Relaxed point defects in FeCo2 (P4/mmm)

Each is one defect in a periodic cell, named by the atoms that it adds and removes. Nearby atoms may have rearranged, and its site needn't be the most stable one. Unless it was free, the lattice is the bulk crystal's, which may come from another functional.

One interstitial H atom (Co32Fe16H, net moment 105.4 μB), relaxed in r2SCAN with the lattice free:
49
Lattice="-5.6527 -5.6482 0 0 -5.6482 8.503 0 22.5929 -17.006" pbc="T T T"
Fe -5.65 14.122 -14.217
Fe -2.821 16.946 -14.212
Co -4.239 15.535 -12.788
Co -1.405 18.356 -12.786
Fe -5.65 11.297 -11.356
Fe -2.833 14.126 -11.367
Co -4.232 9.886 -9.953
Co -1.486 12.708 -9.994
Co -1.414 15.534 -9.953
Co -4.239 12.708 -9.947
H -5.65 7.06 -9.247
Co -5.65 8.54 -8.491
Co -5.65 11.294 -8.534
Co -2.823 11.291 -8.528
Co -2.823 14.125 -8.528
Co -4.223 7.06 -7.107
Co -4.229 9.894 -7.109
Co -1.418 9.873 -7.109
Co -1.423 12.708 -7.107
Fe -5.65 2.819 -5.712
Fe -5.65 5.645 -5.714
Fe -2.826 5.65 -5.709
Fe -2.826 8.469 -5.709
Co -4.239 4.233 -4.285
Co -4.242 7.06 -4.283
Co -1.411 7.06 -4.285
Co -1.407 9.881 -4.285
Fe -5.65 -0.008 -2.859
Fe -5.65 2.831 -2.859
Fe -2.814 2.829 -2.864
Fe -2.833 5.642 -2.864
Co -4.161 1.411 -1.491
Co -4.232 -1.415 -1.45
Co -1.408 1.411 -1.444
Co -1.414 4.234 -1.45
Co -5.65 -2.823 -0.031
Co -5.65 -0.069 0.012
Co -2.824 -0.005 -0.025
Co -2.824 2.828 -0.025
Co -4.238 -4.237 1.381
Co -4.229 -1.423 1.394
Co -1.418 -1.402 1.394
Co -1.408 1.411 1.381
Fe -5.65 -5.644 2.791
Fe -2.821 -2.827 2.794
Co -4.235 -4.237 4.218
Co -1.407 -1.41 4.218
Fe -5.65 -8.474 5.65
Fe -2.814 -5.655 5.639

One Fe vacancy (Co48Fe23, net moment 156.4 μB), relaxed in r2SCAN:
71
Lattice="-8.4669 5.6446 0 -16.9338 0 0 -5.6446 0 8.4853" pbc="T T T"
Co -11.233 2.885 0.048
Co -8.528 2.877 0.042
Co -11.24 5.586 0.04
Co -8.535 5.579 0.058
Co -18.343 1.426 1.385
Co -15.54 1.399 1.394
Co -12.694 1.42 1.395
Co -9.88 1.4 1.388
Co -7.071 1.424 1.395
Co -4.225 1.399 1.394
Co -23.974 4.238 1.384
Co -21.159 4.234 1.402
Co -18.345 4.237 1.405
Co -15.534 4.235 1.402
Co -12.721 4.235 1.385
Fe -11.255 2.86 2.75
Fe -8.516 2.89 2.742
Co -25.442 5.607 2.741
Fe -11.225 5.598 2.74
Fe -14.123 0.003 2.807
Fe -11.293 0.006 2.809
Fe -8.47 0.008 2.81
Fe -5.643 0.004 2.806
Fe -22.584 2.82 2.807
Fe -19.758 2.815 2.808
Fe -16.938 2.811 2.808
Fe -14.112 2.821 2.806
Co -21.158 1.4 4.221
Co -18.346 1.4 4.225
Co -15.535 1.403 4.219
Co -12.696 1.421 4.223
Co -9.88 1.426 4.221
Co -7.067 1.421 4.219
Co -24 4.236 4.218
Co -21.17 4.234 4.232
Co -18.35 4.233 4.237
Co -15.529 4.234 4.227
Co -12.691 4.237 4.219
Co -9.873 4.24 4.239
Fe -16.933 0.004 5.65
Fe -14.116 0.006 5.652
Fe -11.289 0.007 5.659
Fe -8.473 0.005 5.663
Fe -5.647 0.002 5.652
Fe -22.583 2.818 5.652
Fe -19.758 2.815 5.66
Fe -16.938 2.819 5.662
Fe -14.113 2.825 5.657
Fe -11.291 2.828 5.655
Fe -8.467 2.82 5.653
Fe -28.225 5.644 5.657
Co -21.188 1.388 7.079
Co -18.333 1.429 7.081
Co -15.525 1.43 7.074
Co -12.716 1.43 7.075
Co -9.869 1.4 7.078
Co -7.056 1.392 7.076
Co -26.809 4.235 7.065
Co -23.99 4.235 7.061
Co -21.171 4.234 7.06
Co -18.338 4.234 7.08
Co -15.523 4.237 7.051
Co -12.718 4.236 7.079
Co -19.754 0.004 8.479
Co -16.931 0.007 8.473
Co -14.115 0.008 8.471
Co -11.298 0.007 8.478
Co -25.396 2.812 8.478
Co -22.583 2.817 8.473
Co -19.765 2.814 8.479
Co -11.293 2.822 8.482

One Co vacancy (Co47Fe24, net moment 157 μB), relaxed in r2SCAN:
71
Lattice="-8.4669 5.6446 0 -16.9338 0 0 -5.6446 0 8.4853" pbc="T T T"
Co -14.126 0 0.001
Co -11.273 0 0.002
Co -8.467 0 0
Co -19.749 2.815 0
Co -16.934 2.798 0
Co -14.119 2.815 0
Co -11.282 2.83 0
Co -8.467 2.847 0
Co -5.652 2.83 0
Co -18.332 1.397 1.386
Co -15.536 1.397 1.387
Co -12.696 1.41 1.406
Co -9.873 1.414 1.409
Co -7.063 1.413 1.408
Co -4.237 1.409 1.404
Co -24.003 4.248 1.387
Co -21.163 4.234 1.406
Co -18.34 4.231 1.409
Co -15.53 4.232 1.408
Co -12.703 4.235 1.404
Co -9.865 4.248 1.386
Fe -16.933 0 2.803
Fe -14.119 0 2.808
Fe -11.288 0 2.818
Fe -8.471 0 2.821
Fe -5.646 0 2.812
Fe -2.811 0 2.808
Fe -22.589 2.834 2.804
Fe -19.745 2.807 2.807
Fe -16.934 2.81 2.812
Fe -14.122 2.81 2.804
Fe -11.278 2.837 2.807
Fe -8.467 2.835 2.812
Co -21.169 1.409 4.236
Co -18.343 1.409 4.249
Co -15.522 1.412 4.244
Co -12.7 1.416 4.238
Co -9.878 1.416 4.247
Co -7.057 1.412 4.241
Co -23.989 4.233 4.244
Co -21.167 4.228 4.238
Co -18.345 4.228 4.247
Co -15.523 4.233 4.241
Co -12.703 4.235 4.236
Co -9.876 4.235 4.249
Fe -19.767 0 5.677
Fe -16.932 0 5.673
Fe -14.108 0 5.665
Fe -11.291 0 5.667
Fe -8.46 0 5.677
Fe -5.645 0 5.682
Fe -22.578 2.81 5.673
Fe -19.767 2.807 5.678
Fe -16.923 2.834 5.682
Fe -14.111 2.835 5.673
Fe -11.3 2.837 5.678
Fe -8.456 2.81 5.682
Co -21.18 1.397 7.099
Co -18.342 1.409 7.081
Co -15.516 1.413 7.078
Co -12.706 1.414 7.077
Co -9.883 1.41 7.08
Co -7.043 1.397 7.099
Co -26.809 4.235 7.081
Co -23.982 4.232 7.078
Co -21.173 4.231 7.077
Co -18.35 4.234 7.08
Co -15.51 4.248 7.099
Co -12.713 4.248 7.099
Co -11.305 0 8.483
Co -8.452 0 8.484
